Relaxed structures: Pna21 ZnSiN2(010) on Pnma YScO3(110)

2 cells of ZnSiN2(010) on 1 of YScO3(110), with [100] along [001]; the film is strained by +3.6% and −2.9% in the plane and −0.2% along its normal. The learned potential PET-MAD placed the film on the substrate, for up to three pairs of terminations. DFT then relaxed up to 6 Å on each side of the interface, with the rest of the substrate held and the rest of the film rigid, and the same atoms of each slab alone.

The interface (48 N, 48 O, 16 Sc, 24 Si, 16 Y and 24 Zn atoms), relaxed in r2SCAN+rVV10:
176
Lattice="5.4169 0 0 0 9.7409 0 0 0 50.4" pbc="T T F"
Y 5.351 0.507 6.797
O 0.87 8.279 6.884
O 3.27 0.289 6.964
O 4.695 2.626 7.298
Sc 2.883 2.087 7.965
Sc 0.089 6.872 7.995
O 1.099 0.922 8.554
Y 2.494 8.783 8.672
O 2.053 3.748 8.75
O 4.571 5.413 9.078
O 1.664 6.723 9.13
O 4.662 8.279 9.191
Y 5.416 3.352 9.283
O 3.737 1.365 9.621
Sc 2.766 5.18 10.052
Sc 0 0.304 10.269
O 1.646 8.969 10.77
O 0.691 2.084 11.094
Y 0.113 6.918 11.055
O 3.753 3.736 11.273
O 1.099 4.944 11.382
Y 2.809 1.744 11.644
O 3.413 6.603 11.578
O 4.366 9.477 11.916
Sc 0 3.511 12.473
Sc 2.708 8.382 12.473
O 1.025 7.305 13.053
Y 2.606 5.322 13.335
O 2.006 0.429 13.366
O 4.392 2.051 13.582
O 1.683 3.296 13.677
Y 5.314 0.025 13.924
O 4.715 4.917 13.893
O 3.734 7.782 14.206
Sc 2.708 1.835 14.787
Sc 0 6.705 14.787
O 1.683 5.629 15.367
Y 0.102 3.646 15.649
O 0.702 8.494 15.68
O 3.734 0.374 15.896
O 1.025 1.619 15.991
O 3.41 3.241 16.207
Y 2.811 8.089 16.238
O 4.392 6.106 16.52
Sc 0 0.159 17.101
Sc 2.708 5.029 17.101
O 1.025 3.952 17.681
Y 2.606 1.969 17.963
O 2.006 6.817 17.994
O 4.392 8.439 18.21
O 1.683 9.684 18.305
O 4.715 1.565 18.521
Y 5.314 6.413 18.552
O 3.734 4.43 18.834
Sc 0 3.353 19.415
Sc 2.708 8.223 19.415
O 1.61 2.189 19.937
Y 0.141 0.275 20.259
O 0.711 5.123 20.425
O 3.833 6.817 20.532
O 1.061 8.032 20.669
O 3.442 9.628 20.73
Y 2.85 4.848 20.994
O 4.366 2.809 21.082
Sc 2.745 1.675 21.514
Sc 0.051 6.611 21.884
O 1.109 0.55 22.36
O 2.03 3.24 22.603
Y 2.63 8.573 22.55
O 4.345 5.113 22.81
O 1.891 6.474 22.881
Y 5.33 3.193 23.011
O 3.808 0.965 23.189
O 4.556 7.843 23.369
Sc 5.319 9.631 24.167
Sc 3.187 5.882 24.303
Y 2.386 1.949 24.552
O 0.269 1.926 24.764
O 2.018 9.327 24.857
O 2.255 4.278 25.029
N 4.623 4.711 26.109
N 4.545 9.352 26.109
Si 2.893 8.886 26.244
N 2.805 7.159 26.352
Zn 4.864 1.582 26.518
Si 3.076 4.098 26.469
Zn 4.769 6.571 26.587
N 3.028 2.385 26.655
Zn 0.301 4.125 27.716
N 2.181 9.647 27.655
N 2.207 4.795 27.778
Zn 0.258 9.004 27.786
Si 2.167 6.515 27.855
Si 2.199 1.62 27.954
N 0.511 2.123 28.109
N 0.498 7.019 28.099
N 3.195 6.981 29.218
N 3.185 2.061 29.335
Si 4.885 6.508 29.445
Zn 3.015 8.982 29.423
Si 4.896 1.644 29.465
Zn 3.021 4.096 29.484
N 4.955 4.787 29.576
N 4.954 9.661 29.584
N 0.181 2.359 30.865
N 0.166 7.222 30.85
Zn 2.092 1.654 31.006
Si 0.242 4.085 30.996
Zn 2.105 6.548 30.959
Si 0.237 8.945 30.997
N 1.942 4.54 31.171
N 1.941 9.385 31.158
N 4.648 4.531 32.371
N 4.648 9.401 32.371
Si 2.948 4.078 32.539
Si 2.948 8.948 32.539
Zn 4.801 1.67 32.567
Zn 4.801 6.541 32.567
N 2.877 2.354 32.707
N 2.877 7.224 32.707
N 2.249 4.791 33.951
N 2.249 9.662 33.951
Si 2.169 1.644 34.117
Zn 0.313 4.107 34.086
Si 2.169 6.515 34.117
Zn 0.313 8.977 34.086
N 0.466 2.096 34.281
N 0.466 6.966 34.281
N 3.174 2.097 35.492
N 3.174 6.967 35.492
Si 4.877 1.644 35.656
Zn 3.021 4.107 35.686
Si 4.877 6.514 35.656
Zn 3.021 8.978 35.686
N 4.957 4.79 35.818
N 4.957 9.661 35.818
N 0.168 2.354 37.066
N 0.168 7.224 37.066
Zn 2.092 1.67 37.205
Si 0.239 4.078 37.23
Zn 2.092 6.54 37.205
Si 0.239 8.949 37.23
N 1.941 4.53 37.399
N 1.941 9.4 37.399
N 4.648 4.531 38.603
N 4.648 9.401 38.603
Zn 4.801 1.671 38.792
Si 2.947 4.077 38.774
Zn 4.801 6.541 38.792
Si 2.947 8.947 38.774
N 2.877 2.352 38.929
N 2.877 7.223 38.929
N 2.254 4.784 40.19
N 2.254 9.654 40.19
Si 2.179 1.638 40.34
Zn 0.325 4.108 40.267
Si 2.179 6.508 40.34
Zn 0.325 8.978 40.267
N 0.469 2.092 40.495
N 0.469 6.963 40.495
N 3.184 2.096 41.716
N 3.184 6.967 41.716
Si 4.875 1.664 41.892
Si 4.875 6.534 41.892
Zn 3.068 4.092 41.988
Zn 3.068 8.963 41.988
N 4.939 4.809 42.053
N 4.939 9.68 42.053
Si 0.548 4 43.133
Si 0.548 8.871 43.133
Zn 2.002 1.578 43.343
N 0.189 2.386 43.268
Zn 2.002 6.448 43.343
N 0.189 7.256 43.268
N 2.009 4.566 43.624
N 2.009 9.436 43.624

The strained slab of Pna21 ZnSiN2(010) alone (48 N, 24 Si and 24 Zn atoms), relaxed in r2SCAN+rVV10:
96
Lattice="5.4169 0 0 0 9.7409 0 0 0 30.72" pbc="T T F"
N 4.72 4.553 6.623
N 4.72 9.423 6.623
Zn 4.717 1.572 6.9
Zn 4.717 6.442 6.9
N 2.893 2.38 6.974
N 2.893 7.25 6.974
Si 3.252 3.992 7.099
Si 3.252 8.863 7.099
N 2.228 4.805 8.187
N 2.228 9.676 8.188
Si 2.161 1.66 8.348
Zn 0.353 4.09 8.264
Si 2.161 6.53 8.348
Zn 0.353 8.96 8.264
N 0.469 2.095 8.529
N 0.47 6.966 8.529
N 3.171 2.086 9.748
N 3.171 6.957 9.748
Si 4.878 1.635 9.903
Si 4.878 6.505 9.903
Zn 3.026 4.102 9.976
Zn 3.026 8.972 9.976
N 4.955 4.784 10.057
N 4.955 9.654 10.057
N 0.164 2.351 11.315
N 0.164 7.221 11.315
Zn 2.089 1.666 11.449
Zn 2.089 6.536 11.449
Si 0.232 4.074 11.471
Si 0.232 8.944 11.471
N 1.933 4.526 11.645
N 1.933 9.396 11.645
N 4.643 4.525 12.845
N 4.643 9.396 12.845
Zn 4.796 1.665 13.042
Si 2.943 4.072 13.014
Zn 4.796 6.535 13.042
Si 2.943 8.943 13.014
N 2.872 2.349 13.181
N 2.872 7.219 13.181
N 2.244 4.786 14.426
N 2.244 9.656 14.426
Si 2.164 1.639 14.591
Zn 0.308 4.101 14.56
Si 2.164 6.509 14.591
Zn 0.308 8.972 14.56
N 0.461 2.091 14.755
N 0.461 6.961 14.755
N 3.169 2.091 15.967
N 3.169 6.962 15.967
Si 4.872 1.639 16.13
Si 4.872 6.509 16.13
Zn 3.016 4.102 16.16
Zn 3.016 8.972 16.16
N 4.952 4.785 16.292
N 4.952 9.655 16.292
N 0.163 2.349 17.54
N 0.163 7.219 17.54
Zn 2.087 1.664 17.68
Si 0.234 4.073 17.705
Zn 2.087 6.535 17.68
Si 0.234 8.943 17.705
N 1.936 4.524 17.874
N 1.936 9.395 17.874
N 4.643 4.525 19.077
N 4.643 9.396 19.077
Si 2.942 4.072 19.248
Si 2.942 8.942 19.248
Zn 4.796 1.666 19.267
Zn 4.796 6.536 19.267
N 2.872 2.347 19.404
N 2.872 7.217 19.404
Zn 0.32 4.102 20.742
N 2.249 4.779 20.665
Zn 0.32 8.973 20.742
N 2.249 9.649 20.665
Si 2.174 1.632 20.815
Si 2.174 6.503 20.815
N 0.464 2.087 20.969
N 0.464 6.957 20.969
N 3.179 2.091 22.19
N 3.179 6.961 22.19
Si 4.87 1.659 22.367
Si 4.87 6.529 22.367
Zn 3.063 4.087 22.463
N 4.934 4.804 22.527
Zn 3.063 8.957 22.463
N 4.934 9.674 22.527
Si 0.543 3.995 23.608
Si 0.543 8.865 23.608
N 0.184 2.381 23.742
N 0.184 7.251 23.742
Zn 1.997 1.572 23.818
Zn 1.997 6.443 23.818
N 2.004 4.56 24.099
N 2.004 9.431 24.099

The interface (48 N, 48 O, 16 Sc, 24 Si, 16 Y and 24 Zn atoms), relaxed in r2SCAN+rVV10:
176
Lattice="5.4169 0 0 0 9.7409 0 0 0 50.4" pbc="T T F"
Y 5.351 0.507 6.724
O 0.87 8.279 6.811
O 3.27 0.289 6.891
O 4.695 2.626 7.224
Sc 2.883 2.087 7.891
Sc 0.089 6.872 7.921
O 1.099 0.922 8.48
Y 2.494 8.783 8.599
O 2.053 3.748 8.677
O 4.571 5.413 9.005
O 1.664 6.723 9.056
O 4.662 8.279 9.117
Y 5.416 3.352 9.209
O 3.737 1.365 9.548
Sc 2.766 5.18 9.979
Sc 0 0.304 10.196
O 1.646 8.969 10.697
O 0.691 2.084 11.021
Y 0.113 6.918 10.982
O 3.753 3.736 11.199
O 1.099 4.944 11.309
O 3.413 6.603 11.505
Y 2.809 1.744 11.57
O 4.366 9.477 11.842
Sc 0 3.511 12.399
Sc 2.708 8.382 12.399
O 1.025 7.305 12.979
O 2.006 0.429 13.292
Y 2.606 5.322 13.261
O 4.392 2.051 13.509
O 1.683 3.296 13.603
O 4.715 4.917 13.82
Y 5.314 0.025 13.851
O 3.734 7.782 14.133
Sc 2.708 1.835 14.713
Sc 0 6.705 14.713
O 1.683 5.629 15.293
Y 0.102 3.646 15.575
O 0.702 8.494 15.606
O 3.734 0.374 15.823
O 1.025 1.619 15.917
O 3.41 3.241 16.134
Y 2.811 8.089 16.165
O 4.392 6.106 16.447
Sc 0 0.159 17.027
Sc 2.708 5.029 17.027
O 1.025 3.952 17.607
Y 2.606 1.969 17.89
O 2.006 6.817 17.92
O 4.392 8.439 18.137
O 1.683 9.684 18.231
O 4.715 1.565 18.448
Y 5.314 6.413 18.479
O 3.734 4.43 18.761
Sc 0 3.353 19.341
Sc 2.708 8.223 19.341
O 1.596 2.172 19.879
Y 0.136 0.268 20.186
O 0.723 5.127 20.326
O 3.838 6.821 20.466
O 1.065 8.04 20.584
O 3.432 9.645 20.657
Y 2.853 4.852 20.931
O 4.341 2.815 20.997
Sc 2.73 1.687 21.465
Sc 0.064 6.606 21.801
O 1.124 0.538 22.338
O 2.012 3.268 22.541
Y 2.673 8.578 22.477
O 1.913 6.468 22.747
O 4.421 5.099 22.774
Y 5.31 3.111 22.928
O 3.87 0.99 23.113
O 4.632 7.912 23.247
Sc 5.368 9.644 24.115
Sc 3.139 5.897 24.195
Y 2.423 1.93 24.526
O 0.29 1.881 24.729
O 2.175 9.316 24.8
O 2.594 4.211 25.033
N 2.986 7.015 26.002
Si 2.958 8.716 26.186
N 4.687 9.231 26.32
Zn 4.915 1.52 26.522
N 3.111 2.178 26.536
Si 3.16 3.857 26.563
N 4.792 4.42 26.602
Zn 4.689 6.323 26.61
N 1.992 9.202 27.581
N 2.07 4.453 27.784
Zn 2.167 6.444 27.821
Si 0.279 8.815 27.759
Si 0.394 3.966 27.926
Zn 2.195 1.433 28.031
N 0.345 2.244 28.134
N 0.25 7.112 28.065
N 5.038 9.535 29.211
N 5.085 4.668 29.351
Zn 3.108 8.835 29.382
Si 4.991 1.509 29.49
Zn 3.153 3.975 29.469
Si 4.98 6.388 29.499
N 3.273 6.839 29.615
N 3.302 1.961 29.681
N 0.575 6.855 30.849
N 0.578 1.934 30.869
Si 2.283 1.498 31.021
Si 2.275 6.389 31
Zn 0.41 8.86 31
Zn 0.435 3.958 31.057
N 2.352 4.667 31.179
N 2.356 9.514 31.153
N 2.976 2.222 32.419
N 2.976 7.092 32.419
Zn 4.912 1.537 32.553
Si 3.056 3.945 32.584
Zn 4.912 6.408 32.553
Si 3.056 8.816 32.584
N 4.759 4.397 32.748
N 4.759 9.268 32.748
N 2.051 4.398 33.96
N 2.051 9.268 33.96
Si 0.348 3.945 34.124
Si 0.348 8.816 34.124
Zn 2.204 1.538 34.153
Zn 2.204 6.408 34.153
N 0.268 2.221 34.285
N 0.268 7.091 34.285
N 5.057 4.655 35.534
N 5.057 9.525 35.534
Si 4.986 1.509 35.698
Zn 3.133 3.971 35.673
Si 4.986 6.379 35.698
Zn 3.133 8.841 35.673
N 3.284 1.96 35.867
N 3.284 6.831 35.867
N 0.577 1.961 37.07
N 0.577 6.832 37.07
Si 2.277 1.508 37.239
Si 2.277 6.379 37.239
Zn 0.424 3.972 37.267
Zn 0.424 8.842 37.267
N 2.348 4.655 37.406
N 2.348 9.526 37.406
N 2.976 2.222 38.651
N 2.976 7.092 38.651
Zn 4.903 1.534 38.768
Si 3.051 3.946 38.82
Zn 4.903 6.404 38.768
Si 3.051 8.816 38.82
N 4.753 4.397 38.97
N 4.753 9.267 38.97
N 2.05 4.39 40.199
N 2.05 9.26 40.199
Zn 2.175 1.531 40.339
Si 0.344 3.939 40.338
Zn 2.175 6.402 40.339
Si 0.344 8.81 40.338
N 0.247 2.213 40.495
N 0.247 7.083 40.495
N 5.073 4.647 41.766
N 5.073 9.518 41.766
Si 4.987 1.498 41.935
Si 4.987 6.368 41.935
Zn 3.186 3.962 41.994
Zn 3.186 8.832 41.994
N 3.298 1.978 42.108
N 3.298 6.849 42.108
Si 2.132 1.306 43.17
N 0.587 1.976 43.25
Si 2.132 6.176 43.17
N 0.587 6.847 43.25
Zn 0.682 3.88 43.348
Zn 0.682 8.75 43.348
N 2.396 4.65 43.688
N 2.396 9.52 43.688

The strained slab of Pna21 ZnSiN2(010) alone (48 N, 24 Si and 24 Zn atoms), relaxed in r2SCAN+rVV10:
96
Lattice="5.4169 0 0 0 9.7409 0 0 0 30.72" pbc="T T F"
N 2.932 2.209 6.586
N 2.932 7.08 6.586
Zn 4.664 1.46 6.908
Zn 4.664 6.33 6.909
N 4.731 4.417 7.022
N 4.731 9.287 7.022
Si 3.187 3.744 7.083
Si 3.187 8.614 7.084
N 2.025 4.418 8.158
N 2.025 9.288 8.158
Zn 2.139 1.53 8.274
Si 0.337 3.94 8.329
Zn 2.139 6.401 8.274
Si 0.337 8.81 8.329
N 0.255 2.222 8.507
N 0.255 7.092 8.507
N 5.079 4.656 9.773
N 5.079 9.526 9.773
Si 4.981 1.509 9.93
Zn 3.154 3.973 9.928
Si 4.981 6.38 9.93
Zn 3.154 8.844 9.928
N 3.276 1.96 10.074
N 3.276 6.831 10.073
N 0.574 1.966 11.297
N 0.575 6.837 11.297
Si 2.275 1.518 11.448
Si 2.276 6.388 11.448
Zn 0.428 3.973 11.497
Zn 0.428 8.843 11.497
N 2.352 4.665 11.622
N 2.352 9.536 11.622
N 2.975 2.227 12.867
N 2.975 7.097 12.867
Zn 4.911 1.542 13.001
Si 3.055 3.95 13.032
Zn 4.911 6.412 13.001
Si 3.055 8.82 13.032
N 4.758 4.402 13.196
N 4.758 9.272 13.196
N 2.05 4.402 14.408
N 2.05 9.273 14.408
Zn 2.203 1.542 14.601
Si 0.348 3.95 14.572
Zn 2.203 6.413 14.601
Si 0.348 8.82 14.572
N 0.268 2.225 14.733
N 0.268 7.096 14.733
N 5.057 4.66 15.982
N 5.057 9.53 15.982
Si 4.986 1.514 16.146
Zn 3.132 3.975 16.121
Si 4.986 6.384 16.146
Zn 3.132 8.846 16.121
N 3.284 1.965 16.315
N 3.284 6.835 16.315
N 0.576 1.966 17.518
N 0.576 6.836 17.518
Si 2.277 1.513 17.687
Zn 0.423 3.976 17.715
Si 2.277 6.383 17.687
Zn 0.423 8.846 17.715
N 2.347 4.66 17.854
N 2.347 9.53 17.854
N 2.975 2.227 19.099
N 2.975 7.097 19.099
Zn 4.903 1.539 19.216
Zn 4.903 6.409 19.216
Si 3.051 3.95 19.268
Si 3.051 8.821 19.268
N 4.752 4.401 19.418
N 4.752 9.272 19.418
N 2.05 4.394 20.647
N 2.05 9.265 20.647
Zn 2.175 1.536 20.787
Si 0.343 3.944 20.786
Zn 2.175 6.406 20.787
Si 0.343 8.814 20.786
N 0.246 2.217 20.943
N 0.246 7.088 20.943
N 5.072 4.652 22.214
N 5.072 9.522 22.214
Si 4.987 1.502 22.383
Zn 3.186 3.966 22.442
Si 4.987 6.372 22.383
Zn 3.186 8.837 22.442
N 3.297 1.983 22.556
N 3.297 6.853 22.556
Si 2.131 1.311 23.618
Si 2.131 6.181 23.618
N 0.586 1.98 23.698
N 0.586 6.851 23.698
Zn 0.681 3.884 23.796
Zn 0.681 8.755 23.796
N 2.395 4.654 24.136
N 2.395 9.525 24.136

The interface (48 N, 48 O, 16 Sc, 24 Si, 16 Y and 24 Zn atoms), relaxed in r2SCAN+rVV10:
176
Lattice="5.4169 0 0 0 9.7409 0 0 0 50.4" pbc="T T F"
O 0.704 5.636 6.782
Y 2.659 5.24 7.348
O 3.444 7.277 7.313
O 3.901 3.228 7.492
Sc 5.254 6.801 8.031
Sc 2.573 2.067 8.311
O 1.339 0.5 8.531
O 1.793 3.787 9.001
Y 2.679 8.495 9.013
O 4.268 5.472 9.265
Y 5.088 3.46 9.426
O 1.553 6.61 9.366
O 4.783 8.318 9.527
O 3.813 1.438 9.734
Sc 0.12 0.326 10.289
Sc 2.597 5.182 10.464
O 1.699 8.982 11.024
O 0.749 2.133 11.181
Y 0.076 7.031 11.259
O 3.719 3.709 11.47
O 1.009 5.007 11.7
Y 2.847 1.656 11.841
O 3.377 6.596 11.808
O 4.395 9.485 12.091
Sc 0 3.511 12.699
Sc 2.708 8.382 12.699
O 1.025 7.305 13.28
O 2.006 0.429 13.592
Y 2.606 5.322 13.562
O 4.392 2.051 13.809
O 1.683 3.296 13.903
O 4.715 4.917 14.12
Y 5.314 0.025 14.151
O 3.734 7.782 14.433
Sc 2.708 1.835 15.013
Sc 0 6.705 15.013
O 1.683 5.629 15.594
Y 0.102 3.646 15.876
O 0.702 8.494 15.906
O 3.734 0.374 16.123
O 1.025 1.619 16.217
O 3.41 3.241 16.434
Y 2.811 8.089 16.465
O 4.392 6.106 16.747
Sc 0 0.159 17.327
Sc 2.708 5.029 17.327
O 1.025 3.952 17.907
Y 2.606 1.969 18.19
O 2.006 6.817 18.22
O 4.392 8.439 18.437
O 1.683 9.684 18.531
O 4.715 1.565 18.748
Y 5.314 6.413 18.779
O 3.734 4.43 19.061
Sc 0 3.353 19.641
Sc 2.708 8.223 19.641
O 1.69 2.26 20.274
O 0.685 5.145 20.493
Y 0.084 0.358 20.61
O 3.713 6.744 20.678
O 0.989 8.049 20.787
Y 2.79 4.732 21.029
O 3.365 9.597 21.239
O 4.442 2.63 21.328
Sc 5.385 6.618 21.805
Sc 2.754 1.66 22.064
O 2.121 3.487 22.744
O 0.977 0.806 22.799
O 4.427 5.041 22.903
O 1.604 6.258 23
Y 2.596 8.205 23.088
O 4.799 8.171 23.201
Y 0.062 3.061 23.27
O 3.894 1.599 23.997
Sc 2.812 4.839 24.159
Sc 5.107 0.071 24.43
Y 0.133 6.535 24.768
O 3.428 6.633 24.763
O 0.803 4.347 25.005
O 1.209 8.574 25.004
Zn 3.217 2.012 26.141
N 3.17 4.007 26.135
N 3.495 9.135 26.132
N 1.259 1.253 26.316
Si 1.807 9.354 26.383
Si 1.565 4.475 26.505
Zn 3.233 7.109 26.604
N 1.426 6.182 26.676
N 0.931 8.639 27.738
Si 0.669 1.995 27.805
N 0.735 3.723 27.761
Zn 4.249 4.445 27.777
Zn 4.42 9.368 27.885
N 4.393 1.621 28.003
Si 0.737 6.941 28.021
N 4.439 6.486 28.11
N 1.717 1.594 29.194
Si 3.416 2.065 29.384
N 1.729 6.47 29.381
Zn 1.556 4.435 29.489
Si 3.431 6.926 29.493
Zn 1.622 9.353 29.493
N 3.492 3.788 29.581
N 3.541 8.648 29.599
N 4.117 1.355 30.817
Zn 0.645 2.018 30.949
N 4.151 6.204 30.877
Si 4.206 4.476 31.004
Zn 0.632 6.917 31.03
Si 4.211 9.379 31.011
N 0.487 4.023 31.182
N 0.496 8.929 31.177
N 3.2 4.04 32.379
N 3.2 8.91 32.379
Si 1.5 4.493 32.548
Si 1.5 9.363 32.548
Zn 3.353 2.029 32.575
Zn 3.353 6.9 32.575
N 1.429 1.346 32.715
N 1.429 6.216 32.715
N 0.801 3.779 33.96
N 0.801 8.649 33.96
Si 0.721 2.056 34.125
Zn 4.282 4.463 34.094
Si 0.721 6.926 34.125
Zn 4.282 9.334 34.094
N 4.435 1.604 34.289
N 4.435 6.474 34.289
N 1.726 1.603 35.501
N 1.726 6.474 35.501
Si 3.429 2.056 35.664
Zn 1.573 4.463 35.694
Si 3.429 6.926 35.664
Zn 1.573 9.334 35.694
N 3.509 3.78 35.826
N 3.509 8.65 35.826
N 4.137 1.346 37.074
N 4.137 6.216 37.074
Zn 0.644 2.03 37.214
Si 4.208 4.492 37.239
Zn 0.644 6.9 37.214
Si 4.208 9.362 37.239
N 0.492 4.04 37.408
N 0.492 8.911 37.408
N 3.2 4.04 38.611
N 3.2 8.91 38.611
Zn 3.353 2.029 38.801
Si 1.499 4.493 38.782
Zn 3.353 6.899 38.801
Si 1.499 9.364 38.782
N 1.429 1.348 38.938
N 1.429 6.218 38.938
N 0.805 3.786 40.199
N 0.805 8.657 40.199
Si 0.731 2.062 40.349
Zn 4.294 4.463 40.276
Si 0.731 6.933 40.349
Zn 4.294 9.333 40.276
N 4.438 1.608 40.504
N 4.438 6.478 40.504
N 1.736 1.604 41.724
N 1.736 6.474 41.724
Si 3.427 2.036 41.901
Si 3.427 6.906 41.901
Zn 1.62 4.478 41.997
Zn 1.62 9.348 41.997
N 3.491 3.761 42.061
N 3.491 8.632 42.061
Si 4.517 4.57 43.142
Si 4.517 9.44 43.142
N 4.158 1.314 43.276
N 4.158 6.184 43.276
Zn 0.554 2.122 43.351
Zn 0.554 6.993 43.351
N 0.561 4.005 43.633
N 0.561 8.875 43.633
